Relaxed structures: amorphous In59Al33Si8 oxide

A learned potential made each cell by melting and quenching, and DFT then relaxed it at 0 K.

A cell of the glass, with its volume free (Al13In23O60Si3), relaxed in r2SCAN+rVV10:
99
Lattice="10.7082 0 0 0 10.7082 0 0 0 10.7082" pbc="T T T"
O 10.21 8.955 0.085
In 6.912 0.639 0.225
Al 8.413 3.91 0.361
O 0.326 0.811 0.475
O 3.609 0.816 0.455
In 5.127 5.256 0.575
O 3.214 6.266 0.681
O 7.964 2.257 0.85
In 9.747 6.967 0.991
In 0.882 2.898 1.135
O 5.194 3.191 1.121
In 5.988 8.263 1.43
O 8.547 5.236 1.541
O 0.88 7.072 1.823
Al 3.505 0.035 2.012
Si 2.153 6.092 1.959
O 8.095 7.858 2.231
O 1.727 4.555 2.31
O 4.378 9.199 2.254
O 9.935 3.134 2.477
O 5.536 6.327 2.522
O 7.254 10.653 2.507
In 8.449 1.714 2.832
Al 5.072 2.79 2.787
O 1.683 1.989 2.922
O 2.058 10.11 2.914
O 4.438 1.187 2.962
In 7.509 5.972 3.214
O 3.035 6.593 3.272
O 4.024 4.042 3.382
O 9.945 0.185 3.602
O 6.61 2.58 3.627
Al 1.029 0.558 3.714
In 8.564 9.308 3.651
Al 2.318 3.455 3.773
In 3.135 8.585 3.864
Al 4.522 5.628 3.999
Al 10.002 3.784 4.107
In 5.824 0.444 4.332
O 9.118 5.273 4.429
O 6.231 5.25 4.721
O 0.861 3.867 4.781
O 8.904 2.562 4.908
O 4.474 9.802 4.993
O 8.295 7.606 5.052
O 3.018 2.636 5.222
O 0.224 7.018 5.255
O 7.595 10.365 5.308
O 1 0.578 5.523
In 6.947 3.503 5.61
O 3.686 5.777 5.571
Si 9.461 6.481 5.55
In 9.51 0.732 5.91
O 2.55 8.417 5.866
O 5.573 1.744 6.041
In 1.852 6.43 6.4
O 5.233 7.677 6.439
In 1.313 2.639 6.513
Al 4.131 2.692 6.528
In 7.08 8.62 6.612
Al 4.225 9.144 6.617
O 9.753 9.558 6.771
O 5.048 4.119 6.987
O 9.144 5.918 7.021
Al 4.808 6.017 6.996
In 1.199 9.611 6.999
O 10.219 2.077 7.385
O 1.156 4.621 7.4
O 5.634 10.004 7.533
O 7.357 3.049 7.646
In 6.627 1.071 7.821
O 2.985 2.444 7.857
O 6.297 5.878 8.022
O 3.127 9.645 7.956
O 0.788 7.739 8.108
O 3.356 6.311 8.172
Al 6.183 4.158 8.508
O 7.651 8.173 8.494
In 10.245 5.183 8.653
In 9.61 8.622 8.717
O 0.433 10.454 8.923
In 2.616 4.372 8.958
O 8.156 0.45 9.183
In 9.903 1.537 9.337
Al 7.296 6.577 9.297
O 5.4 1.488 9.514
In 4.192 10.306 9.54
O 4.664 4.055 9.559
In 2.183 7.351 9.706
O 9.076 6.577 9.771
O 7.258 4.569 9.923
O 1.08 5.603 9.993
O 9.951 3.509 10.164
Al 4.172 2.46 10.516
Si 0.717 10.057 10.519
O 2.479 3.075 10.577
O 6.168 6.901 10.62
O 2.169 9.29 10.613
O 5.857 9.665 10.624

A cell of the glass, with its volume free (Al13In23O60Si3), relaxed in r2SCAN+rVV10:
99
Lattice="10.7433 0 0 0 10.7433 0 0 0 10.7433" pbc="T T T"
O 7.718 4.79 0.231
O 8.844 7.441 0.321
O 5.752 8.009 0.283
O 1.744 4.042 0.717
O 7.634 10.518 0.789
In 2.026 6.114 1.039
O 6.301 2.946 1.102
In 9.451 0.755 1.176
In 2.517 1.096 1.292
O 0.524 1.817 1.329
O 10.296 9.614 1.286
O 4.445 10.712 1.522
O 10.008 4.084 1.634
In 6.292 0.994 1.736
Al 9.308 8.233 1.856
O 3.869 6.157 2.057
In 5.836 7.08 2.231
In 8.042 4.089 2.282
Al 0.756 3.344 2.411
O 8.226 1.934 2.485
O 7.746 8.134 2.705
O 1.981 10.197 2.891
O 1.379 5.093 2.966
O 2.368 2.555 3.1
O 10.497 7.952 3.16
O 6.406 5.297 3.252
In 3.971 9.857 3.426
In 3.473 4.721 3.455
O 6.132 0.065 3.62
Al 0.439 9.66 3.637
O 9.538 10.555 3.666
O 5.065 8.186 3.836
Al 8.981 1.467 4.016
O 10.394 2.561 3.998
O 8.853 5.095 4.078
In 10.673 6.047 4.138
In 7.713 9.365 4.379
Al 2.935 2.075 4.746
O 4.197 3.313 4.808
Al 7.308 5.416 4.826
O 3.911 0.594 5.006
O 7.652 1.485 5.159
O 3.444 5.874 5.241
Al 5.856 0.761 5.267
O 1.078 7.332 5.295
O 0.859 9.978 5.378
Al 0.114 3.111 5.58
O 0.685 4.746 5.643
O 7.161 6.942 5.697
In 5.271 7.84 5.93
O 1.63 2.208 5.975
O 6.744 4.228 5.99
Si 2.422 6.851 6.036
O 6.096 9.826 6.019
O 3.259 8.3 6.084
O 8.676 8.94 6.137
In 4.719 4.487 6.505
In 10.605 8.597 6.629
In 2.455 10.073 6.745
O 9.674 3.232 6.886
O 5.866 1.363 6.958
In 7.669 2.668 7.04
O 4.984 6.35 7.335
O 9.661 6.829 7.276
Al 7.988 7.457 7.268
O 1.989 6.313 7.524
In 0.064 5.093 7.622
Al 6.672 10.452 7.663
O 8.198 0.705 7.837
Al 1.613 1.938 7.77
O 3.809 3.391 7.927
O 0.226 0.825 7.969
O 2.962 0.82 7.966
O 1.304 8.807 8.164
O 7.101 8.784 8.17
Si 9.556 0.642 8.717
O 1.234 3.374 8.719
In 4.779 1.726 8.751
O 7.469 6.441 8.784
O 3.838 8.302 8.918
Al 2.302 7.364 8.968
O 6.725 2.936 9.098
O 5.726 10.654 9.235
In 5.266 6.664 9.344
O 9.5 9.859 9.335
O 10.035 5.149 9.532
In 3.154 3.988 9.841
O 3.125 6.041 9.892
O 9.469 1.708 9.973
Al 8.613 6.007 10.032
In 7.557 8.984 10.182
In 0.591 9.368 10.196
O 5.227 4.762 10.253
In 10.678 3.405 10.449
In 4.256 9.658 10.377
Si 6.49 3.794 10.458
O 1.185 7.439 10.452
O 3.742 2.113 10.574
O 2.306 10.342 10.616

A cell of the glass, with its volume free (Al13In23O60Si3), relaxed in r2SCAN+rVV10:
99
Lattice="10.7738 0 0 0 10.7738 0 0 0 10.7738" pbc="T T T"
In 1.393 6.453 0.068
O 5.382 10.205 0.245
O 8.311 5.422 0.438
O 7.618 8.288 0.508
In 6.481 6.593 0.616
O 2.43 4.833 0.667
O 2.419 1.628 0.849
O 10.279 3.267 0.958
O 8.61 0.129 1.197
In 4.514 1.44 1.215
O 5.31 4.994 1.259
Al 10.341 0.006 1.42
In 9.257 7.668 1.637
O 4.887 7.843 1.618
Al 9.345 4.564 1.659
O 10.523 5.932 1.884
Al 5.297 9.53 1.896
O 10.603 9.185 2.052
O 6.401 1.701 2.205
In 1.613 2.719 2.331
O 3.901 3.041 2.497
Al 7.541 0.431 2.557
Si 4.559 4.476 2.615
O 2.144 7.714 2.639
O 4.087 10.591 2.591
O 0.115 1.11 2.659
Al 3.799 7.241 2.824
O 6.724 9.691 2.91
O 8.512 4.175 3.131
O 3.418 5.538 3.1
In 1.214 5.974 3.368
O 8.097 7.165 3.41
O 0.982 4.049 3.822
O 5.716 4.648 3.767
In 1.004 9.16 3.763
O 8.329 1.126 3.947
In 6.948 2.835 3.931
Al 10.052 1.096 4.213
O 2.244 1.849 4.286
O 4.73 7.296 4.33
In 3.821 0.503 4.577
O 0.156 7.367 4.599
In 6.836 8.348 4.605
In 8.433 5.533 4.745
O 10.417 10.288 4.837
O 2.583 9.587 4.965
Al 5.142 5.688 5.147
O 5.572 1.64 5.207
Al 1.313 2.989 5.231
O 10.495 2.266 5.451
O 5.374 9.639 5.517
O 7.574 3.797 5.693
O 4.059 4.339 5.753
O 6.698 6.358 5.784
In 3.748 8.291 6.017
O 9.965 5.612 6.207
Si 0.243 6.864 6.18
O 1.865 6.522 6.271
O 7.964 9.043 6.337
In 6.615 0.131 6.615
O 3.14 1.123 6.736
O 1.559 3.893 6.705
In 4.673 2.68 6.842
In 9.03 2.938 6.78
Al 2.935 5.217 6.847
In 9.897 10.112 6.786
O 4.349 6.462 6.869
O 8.528 0.933 6.994
O 10.65 8.034 7.251
Si 2.657 0.002 7.802
O 3.498 9.358 7.753
O 1.028 10.458 7.799
In 6.139 5.902 7.885
O 5.66 1.28 8.036
Al 7.879 8.469 8.025
O 5.972 3.899 8.29
O 7.924 6.775 8.407
Al 1.371 3.919 8.484
O 3.115 4.406 8.47
O 6.363 9.18 8.632
O 9.13 3.743 8.653
O 9.08 9.523 8.836
O 0.651 5.388 9.088
O 0.864 2.428 9.21
Al 6.265 2.393 9.246
O 2.958 0.405 9.344
In 0.437 8.995 9.293
In 9.412 5.736 9.356
In 4.369 8.778 9.611
O 5.146 6.574 9.711
O 7.686 1.547 9.862
O 2.324 8.189 10.042
In 9.612 2.28 10.078
Al 1.659 1.185 10.163
In 4.137 4.576 10.274
In 7.473 10.206 10.255
O 4.999 2.677 10.411
O 10.345 7.466 10.44
O 0.197 0.228 10.558

A cell of the glass, with its volume free (Al13In23O60Si3), relaxed in r2SCAN+rVV10:
99
Lattice="10.6138 0 0 0 10.6138 0 0 0 10.6138" pbc="T T T"
Si 9.901 6.301 0.041
Al 2.499 3.809 0.248
O 2.377 0.001 0.305
O 8.566 2.629 0.337
O 5.981 6.233 0.472
O 2.788 7.215 0.713
O 6.247 0.874 0.751
O 8.978 5.305 1.034
O 0.084 7.302 1.028
O 5.1 8.664 1.204
In 5.29 2.595 1.282
In 10.185 3.488 1.343
O 3.983 4.283 1.334
In 8.265 0.748 1.378
In 3.168 9.196 1.624
O 1.47 4.463 1.695
O 8.159 9.262 1.724
O 10.399 1.318 1.777
Al 5.264 5.525 1.997
In 1.733 6.482 2.387
In 9.937 8.549 2.478
O 4.443 0.012 2.636
O 6.453 4.097 2.567
O 6.358 6.818 2.945
In 6.267 9.198 2.861
O 1.678 8.46 2.971
In 8.09 5.721 3.075
O 4.105 2.417 3.253
O 4.007 5.841 3.294
O 2.031 0.453 3.379
O 7.404 0.786 3.377
In 2.861 4.043 3.407
O 9.245 3.974 3.376
Al 0.386 1.242 3.493
Si 3.599 0.922 3.637
O 9.677 6.914 3.713
O 10.237 10.068 3.829
In 7.594 2.779 3.995
O 1.286 2.744 4.051
O 4.711 8.721 4.293
O 1.592 5.537 4.4
Al 8.63 0.005 4.519
O 9.549 1.609 4.545
O 7.685 9.056 4.654
In 5.271 6.749 4.779
In 1.53 9.487 4.827
In 0.072 4.135 5.038
O 3.761 0.692 5.245
O 7.492 5.843 5.293
O 6.662 2.85 5.839
In 9.263 7.257 5.756
Al 4.538 9.576 5.842
O 0.568 8.148 6.085
O 0.799 0.581 6.24
O 8.492 0.184 6.32
O 9.414 3.194 6.405
O 3.977 6.122 6.43
O 2.948 9.162 6.426
Al 7.227 9.359 6.4
O 5.888 10.576 6.427
Al 9.78 1.406 6.515
In 1.824 6.28 6.467
O 10.321 5.619 6.627
O 5.738 8.148 6.592
In 2.466 1.839 6.665
In 7.681 4.453 6.818
Al 5.926 1.642 6.916
O 1.607 3.746 6.882
O 4.385 2.446 7.322
O 8.347 8.308 7.272
Al 5.106 6.854 7.602
In 1.406 9.244 7.831
O 6.121 5.424 8.039
In 0.035 3.968 8.301
O 6.808 1.517 8.447
O 9.926 1.754 8.375
O 1.863 7.256 8.353
O 2.198 0.765 8.545
In 4.64 3.913 8.729
O 8.46 3.937 8.708
O 4.443 7.338 9.15
Al 8.328 2.101 9.233
In 8.723 8.926 9.213
O 4.619 0.064 9.327
O 0.096 9.553 9.38
O 2.979 4.897 9.503
O 6.637 8.999 9.544
Al 6.345 0.18 9.712
Al 2.84 6.671 9.667
Si 3.291 0.777 9.79
O 0.293 5.409 9.806
O 8.687 6.929 9.787
O 8.36 0.298 9.898
In 0.43 0.881 10.073
O 6.031 3.511 10.149
In 7.365 5.059 10.102
O 0.949 2.92 10.294
O 3.533 2.31 10.354
Al 5.613 7.842 10.407

A cell of the glass, with its volume free (Al13In23O60Si3), relaxed in r2SCAN+rVV10:
99
Lattice="10.6591 0 0 0 10.6591 0 0 0 10.6591" pbc="T T T"
O 4.142 1.874 0.222
O 10.485 3.603 0.212
In 1.697 2.406 0.329
O 9.803 6.496 0.282
O 8.326 9.132 0.605
Al 2.166 9.545 0.583
O 9.123 1.154 0.795
Al 5.415 2.98 0.782
In 7.844 6.754 1.033
In 8.646 3.305 1.171
In 7.213 0.252 1.363
O 1.71 0.527 1.516
O 2.34 5.872 1.574
In 10.169 10.138 1.668
O 4.544 4.192 1.779
O 3.494 9.033 1.759
O 7.384 4.871 1.917
In 0.435 6.69 1.963
O 1.022 8.696 2.001
O 6.19 1.921 2.127
O 1.737 3.086 2.384
Al 2.905 4.434 2.411
O 6.232 7.343 2.41
Al 5.001 8.624 2.531
O 10.592 4.954 2.918
O 9.126 7.203 3.033
O 6.08 9.955 2.972
O 9.054 2.86 3.164
In 5.726 5.246 3.191
Al 2.447 8.65 3.244
O 8.808 10.35 3.234
Al 2.012 1.013 3.283
Al 0.179 3.242 3.438
In 7.737 8.606 3.633
O 0.411 1.478 3.827
In 5.288 1.352 3.956
O 4.134 8.241 4.017
O 3.314 1.867 4.14
O 3.294 4.832 4.051
O 2.033 10.102 4.141
Al 7.827 3.12 4.342
O 1.59 7.43 4.302
O 6.111 3.361 4.379
In 9.786 5.824 4.576
In 9.682 0.516 4.991
O 5.488 6.217 5.063
O 0.355 3.755 5.167
O 8.24 4.547 5.341
In 3.332 6.542 5.283
O 8.165 1.855 5.596
In 2.631 3.524 5.578
O 5.813 0.214 5.654
O 7.492 8.3 5.663
In 5.456 8.81 5.945
In 1.378 8.986 5.867
O 9.96 9.352 5.852
In 6.24 4.73 6.316
O 9.903 6.673 6.408
O 3.532 8.324 6.524
O 2.126 5.412 6.583
In 9.52 3.268 6.665
O 4.502 3.712 6.667
Al 8.947 8.165 6.72
O 10.426 1.343 6.984
In 6.696 1.187 7.272
O 2.29 2.37 7.267
Al 0.69 5.977 7.426
O 1.832 10.394 7.396
O 1.118 7.812 7.638
Si 1.273 1.209 7.682
O 7.31 3.216 7.852
O 6.54 5.941 7.93
O 10.236 4.54 7.977
O 5.978 8.62 8.086
O 4.976 1.261 8.402
In 3.953 3.111 8.542
O 8.794 8.338 8.483
In 2.952 8.689 8.485
O 7.914 0.102 8.591
Si 5.813 7.093 8.762
O 4.208 6.895 9.017
O 0.867 1.519 9.244
O 0.843 5.944 9.254
Si 7.022 3.831 9.373
In 9.66 0.628 9.475
In 10.617 7.951 9.518
Al 7.333 9.152 9.51
Al 10.085 4.916 9.747
O 5.465 4.175 9.762
Al 4.66 0.47 9.943
O 2.646 3.917 9.905
O 8.256 4.755 9.874
O 3.206 10.19 9.892
O 6.661 7.454 10.111
In 2.755 5.956 10.198
O 2.024 7.972 10.31
O 0.273 9.836 10.344
O 6.048 10.189 10.441
O 7.063 2.605 10.527

A cell of the glass, with its volume free (Al13In23O60Si3), relaxed in r2SCAN+rVV10:
99
Lattice="10.6137 0 0 0 10.6137 0 0 0 10.6137" pbc="T T T"
In 5.255 7.494 0.049
O 1.162 5.596 0.112
O 7.011 8.724 0.149
O 0.3 0.533 0.291
Si 7.046 4.467 0.363
O 5.439 0.847 0.529
O 5.733 3.476 0.497
O 6.813 6.057 0.507
Al 2.776 5.085 0.614
O 7.978 1.373 0.661
In 1.87 1.964 0.931
In 9.992 4.557 0.855
In 8.357 7.539 1.088
Al 3.946 10.462 1.076
Al 6.449 2.047 1.372
O 1.25 7.813 1.42
Al 0.759 9.601 1.354
O 8.034 3.908 1.547
In 9.627 1.399 1.936
O 2.244 10.399 1.901
O 0.383 3.027 2.062
O 9.65 6.252 2.067
O 4.942 7.535 2.133
O 2.609 5.184 2.378
O 10.163 10.002 2.536
O 4.573 10.22 2.737
O 3.017 2.331 2.78
O 6.071 1.954 3.078
In 0.495 7.056 3.247
O 7.913 8.318 3.154
In 4.315 6.052 3.3
O 5.119 4.185 3.54
In 5.883 8.844 3.508
O 8.826 1.375 3.816
In 1.708 3.72 3.778
Al 4.41 2.533 3.864
O 2.28 7.908 4.125
In 2.935 10.083 4.056
In 9.026 9.879 4.238
Al 7.197 1.564 4.373
O 6.306 6.699 4.417
In 6.807 4.649 4.58
O 8.691 5.481 4.579
Al 8.176 7.199 4.666
O 1.161 5.718 4.838
O 9.933 7.956 4.795
O 6.895 10.508 4.81
O 0.188 3.089 4.986
O 4.182 1.153 5.121
O 3.296 3.405 5.321
O 4.655 8.852 5.296
O 1.313 10.508 5.317
O 3.722 6.07 5.404
Si 2.285 6.83 5.382
O 6.934 2.81 5.564
In 9.855 4.57 6.082
O 7.567 8.135 6.075
In 0.078 1.454 6.274
O 9.369 10.321 6.284
In 5.46 10.46 6.377
In 5.619 7.269 6.476
In 0.456 8.907 6.541
Al 3.33 1.918 6.611
Al 3.983 4.537 6.573
O 5.689 5.095 6.62
O 2.017 7.579 6.772
O 9.247 2.734 7.275
O 8.229 5.509 7.304
Al 8.278 9.279 7.32
O 1.722 2.244 7.357
In 7.012 3.707 7.55
O 3.909 0.457 7.618
O 4.4 3.034 7.57
O 2.875 5.173 7.795
O 0.185 5.391 7.76
O 9.517 8.11 7.89
O 6.641 9.662 7.898
O 4.445 7.695 8.189
O 0.996 10.125 8.247
Al 9.415 6.366 8.289
In 1.363 3.89 8.631
Al 3.054 6.689 8.643
O 6.608 1.88 8.731
O 8.856 0.039 8.902
In 2.959 9.721 8.857
In 8.804 2.197 9.272
O 1.733 7.661 9.362
In 4.549 2.286 9.528
Al 10.396 10.128 9.495
O 7.795 4.145 9.568
In 6.846 10.536 9.798
O 10.526 3.13 9.993
O 9.675 6.508 10.069
O 3.803 6.075 10.233
O 3.109 0.875 10.283
O 2.798 3.518 10.369
Si 0.638 7.227 10.526
O 4.089 9.172 10.491
O 10.349 8.761 10.595
